Relaxed surfaces of FeMg2Ti3N6 (C2/m)

Miller indices refer to the conventional cell with roughly a = 15.5 Å, b = 3.0 Å, c = 5.2 Å, beta = 109.2°. A slab's termination, or an adsorbate's site, needn't be the most stable one. Unless it was free, the lattice is the bulk crystal's, which may come from another functional.

A (311) slab with H added as an adsorbate (8 Fe, 1 H, 16 Mg, 48 N and 24 Ti atoms, net moment 0.1 μB), relaxed in RPBE with the first 48 atoms held:
97
Lattice="6.1075 0 0 0.0605 18.2518 0 0 0 21.2957" pbc="T T F"
N 1.561 1.469 6.091
Mg 3.119 3.008 6.096
N 1.512 4.561 6.078
Mg 3.155 6.059 6.089
N 1.562 7.594 6.056
N 1.591 10.595 6.091
Mg 3.149 12.134 6.096
N 1.542 13.687 6.078
Mg 3.185 15.185 6.089
N 1.593 16.72 6.056
N 4.779 1.51 6.222
N 4.777 4.547 6.182
N 4.759 7.604 6.229
N 4.809 10.635 6.222
N 4.807 13.673 6.182
N 4.79 16.73 6.229
Ti 0.177 0.105 6.287
Ti 0.118 3.175 6.285
Ti 0.175 6.161 6.3
Fe 3.102 9.032 6.332
Ti 0.207 9.231 6.287
Ti 0.148 12.301 6.285
Ti 0.206 15.287 6.3
Fe 3.133 18.158 6.332
N 0.054 0.04 8.235
Ti 4.61 1.544 8.222
N 0.042 3.097 8.242
N 0.071 6.139 8.246
N 0.085 9.166 8.235
Ti 4.64 10.67 8.222
N 0.073 12.223 8.242
N 0.101 15.264 8.246
Mg 1.638 1.573 8.339
Ti 4.619 4.574 8.315
Fe 1.759 7.644 8.25
Ti 4.681 7.593 8.255
Mg 1.669 10.699 8.339
Ti 4.649 13.7 8.315
Ti 4.712 16.719 8.255
Fe 1.789 16.77 8.25
N 3.223 0.048 8.413
N 3.248 3.07 8.356
Mg 1.65 4.608 8.352
N 3.246 6.114 8.36
N 3.253 9.174 8.413
N 3.278 12.196 8.356
Mg 1.681 13.734 8.352
N 3.277 15.24 8.36
Mg 0.113 0.027 10.434
N 4.634 1.554 10.439
Mg 0.135 3.055 10.45
N 4.661 4.569 10.38
N 4.667 7.641 10.443
Mg 0.159 9.14 10.449
Ti 3.288 9.116 10.436
N 4.698 13.695 10.376
N 4.689 16.761 10.446
Ti 3.243 0.037 10.467
N 1.73 1.539 10.548
Fe 0.032 6.111 10.522
Ti 3.23 6.126 10.536
N 1.745 7.615 10.546
N 4.679 10.684 10.456
Mg 0.164 12.184 10.464
Fe 0.054 15.251 10.537
Ti 3.289 15.286 10.494
N 1.759 16.763 10.538
Ti 3.28 3.066 10.558
N 1.723 4.586 10.557
N 1.754 10.665 10.579
Ti 3.32 12.169 10.586
N 1.741 13.721 10.588
Fe 4.761 13.914 12.428
Ti 1.654 1.495 12.498
Ti 1.593 4.519 12.499
Fe 4.779 4.707 12.457
Ti 1.627 7.553 12.497
Ti 1.751 10.505 12.523
Ti 1.744 13.788 12.484
Ti 1.636 16.784 12.479
N 3.089 0.058 12.616
N 3.101 3.091 12.575
N 3.148 6.123 12.574
N 3.155 9.171 12.647
N 3.139 12.228 12.578
N 3.158 15.249 12.594
N 0.253 0.053 12.706
Mg 4.757 1.604 12.691
N 0.232 3.122 12.699
N 0.241 6.136 12.735
Mg 4.762 7.663 12.71
N 0.312 9.161 12.721
Mg 4.789 10.677 12.675
N 0.271 15.265 12.738
Mg 4.776 16.817 12.708
N 0.23 12.236 12.892
H 0.109 12.361 13.91

A (311) slab with OH added as an adsorbate (8 Fe, 1 H, 16 Mg, 48 N, 1 O and 24 Ti atoms, net moment 2.8 μB), relaxed in RPBE with the first 48 atoms held:
98
Lattice="6.1075 0 0 0.0605 18.2518 0 0 0 21.2957" pbc="T T F"
N 1.561 1.469 6.091
Mg 3.119 3.008 6.096
N 1.512 4.561 6.078
Mg 3.155 6.059 6.089
N 1.562 7.594 6.056
N 1.591 10.595 6.091
Mg 3.149 12.134 6.096
N 1.542 13.687 6.078
Mg 3.185 15.185 6.089
N 1.593 16.72 6.056
N 4.779 1.51 6.222
N 4.777 4.547 6.182
N 4.759 7.604 6.229
N 4.809 10.635 6.222
N 4.807 13.673 6.182
N 4.79 16.73 6.229
Ti 0.177 0.105 6.287
Ti 0.118 3.175 6.285
Ti 0.175 6.161 6.3
Fe 3.102 9.032 6.332
Ti 0.207 9.231 6.287
Ti 0.148 12.301 6.285
Ti 0.206 15.287 6.3
Fe 3.133 18.158 6.332
N 0.054 0.04 8.235
Ti 4.61 1.544 8.222
N 0.042 3.097 8.242
N 0.071 6.139 8.246
N 0.085 9.166 8.235
Ti 4.64 10.67 8.222
N 0.073 12.223 8.242
N 0.101 15.264 8.246
Mg 1.638 1.573 8.339
Ti 4.619 4.574 8.315
Fe 1.759 7.644 8.25
Ti 4.681 7.593 8.255
Mg 1.669 10.699 8.339
Ti 4.649 13.7 8.315
Ti 4.712 16.719 8.255
Fe 1.789 16.77 8.25
N 3.223 0.048 8.413
N 3.248 3.07 8.356
Mg 1.65 4.608 8.352
N 3.246 6.114 8.36
N 3.253 9.174 8.413
N 3.278 12.196 8.356
Mg 1.681 13.734 8.352
N 3.277 15.24 8.36
Mg 0.127 0.018 10.446
N 4.636 1.549 10.437
N 4.676 4.593 10.445
N 4.662 7.638 10.433
Mg 0.144 9.147 10.441
N 4.66 10.677 10.441
N 4.687 13.697 10.384
N 4.697 16.762 10.44
Ti 3.271 0.051 10.469
Mg 0.128 3.057 10.462
N 1.736 4.577 10.536
Fe 0.052 6.14 10.458
N 1.74 7.622 10.528
Ti 3.288 9.147 10.464
Mg 0.163 12.177 10.454
Fe 0.074 15.232 10.545
Ti 3.261 15.277 10.537
N 1.737 1.526 10.556
Ti 3.262 3.079 10.59
Ti 3.263 6.114 10.562
N 1.754 10.657 10.55
Ti 3.303 12.19 10.568
N 1.75 13.709 10.563
N 1.764 16.733 10.552
Ti 1.669 1.43 12.516
N 3.095 3.123 12.539
Ti 1.55 4.536 12.485
N 3.127 6.141 12.542
Ti 1.635 7.604 12.465
Ti 1.674 10.581 12.498
Ti 1.628 13.637 12.506
Fe 4.839 13.844 12.462
Ti 1.661 16.7 12.495
N 3.101 0.085 12.622
Fe 4.756 4.758 12.561
N 0.169 6.097 12.579
N 3.107 9.164 12.604
N 3.123 12.214 12.573
N 3.18 15.268 12.57
N 0.265 0.072 12.718
Mg 4.762 1.64 12.708
N 0.174 3.19 12.672
Mg 4.742 7.661 12.727
N 0.286 9.156 12.711
Mg 4.783 10.723 12.694
N 0.246 12.261 12.701
N 0.272 15.28 12.739
Mg 4.788 16.82 12.707
O 4.624 4.799 14.424
H 5.415 4.336 14.754

A (311) slab (8 Fe, 16 Mg, 48 N and 24 Ti atoms), relaxed in RPBE with the first 48 atoms held:
96
Lattice="6.1075 0 0 0.0605 18.2518 0 0 0 21.2957" pbc="T T F"
N 1.561 1.469 6.091
Mg 3.119 3.008 6.096
N 1.512 4.561 6.078
Mg 3.155 6.059 6.089
N 1.562 7.594 6.056
N 1.591 10.595 6.091
Mg 3.149 12.134 6.096
N 1.542 13.687 6.078
Mg 3.185 15.185 6.089
N 1.593 16.72 6.056
N 4.779 1.51 6.222
N 4.777 4.547 6.182
N 4.759 7.604 6.229
N 4.809 10.635 6.222
N 4.807 13.673 6.182
N 4.79 16.73 6.229
Ti 0.177 0.105 6.287
Ti 0.118 3.175 6.285
Ti 0.175 6.161 6.3
Fe 3.102 9.032 6.332
Ti 0.207 9.231 6.287
Ti 0.148 12.301 6.285
Ti 0.206 15.287 6.3
Fe 3.133 18.158 6.332
N 0.054 0.04 8.235
Ti 4.61 1.544 8.222
N 0.042 3.097 8.242
N 0.071 6.139 8.246
N 0.085 9.166 8.235
Ti 4.64 10.67 8.222
N 0.073 12.223 8.242
N 0.101 15.264 8.246
Mg 1.638 1.573 8.339
Ti 4.619 4.574 8.315
Fe 1.759 7.644 8.25
Ti 4.681 7.593 8.255
Mg 1.669 10.699 8.339
Ti 4.649 13.7 8.315
Ti 4.712 16.719 8.255
Fe 1.789 16.77 8.25
N 3.223 0.048 8.413
N 3.248 3.07 8.356
Mg 1.65 4.608 8.352
N 3.246 6.114 8.36
N 3.253 9.174 8.413
N 3.278 12.196 8.356
Mg 1.681 13.734 8.352
N 3.277 15.24 8.36
Mg 0.127 0.014 10.443
N 4.637 1.553 10.44
N 4.663 4.573 10.382
N 4.67 7.634 10.437
Mg 0.159 9.139 10.443
N 4.668 10.679 10.442
N 4.693 13.701 10.382
N 4.699 16.761 10.436
Ti 3.266 0.052 10.481
Mg 0.139 3.049 10.458
Fe 0.046 6.1 10.545
Ti 3.236 6.156 10.542
Ti 3.299 9.176 10.486
Mg 0.17 12.175 10.457
Fe 0.077 15.231 10.542
Ti 3.264 15.284 10.537
N 1.767 16.735 10.549
N 1.735 1.525 10.554
Ti 3.276 3.082 10.573
N 1.724 4.58 10.562
N 1.738 7.607 10.55
N 1.766 10.651 10.554
Ti 3.306 12.207 10.574
N 1.755 13.707 10.56
Ti 1.656 1.447 12.511
Ti 1.6 4.513 12.512
Fe 4.81 4.72 12.465
Ti 1.63 7.581 12.493
Ti 1.691 10.571 12.511
Ti 1.629 13.643 12.507
Fe 4.836 13.847 12.462
Ti 1.663 16.712 12.494
N 3.108 0.076 12.612
N 3.108 3.115 12.577
N 3.159 6.143 12.569
N 3.142 9.205 12.61
N 3.139 12.242 12.575
N 3.186 15.272 12.567
N 0.265 0.061 12.717
Mg 4.765 1.614 12.7
N 0.217 3.151 12.705
N 0.243 6.154 12.735
Mg 4.761 7.695 12.707
N 0.299 9.187 12.718
Mg 4.798 10.748 12.698
N 0.247 12.282 12.704
N 0.275 15.282 12.737
Mg 4.791 16.815 12.705
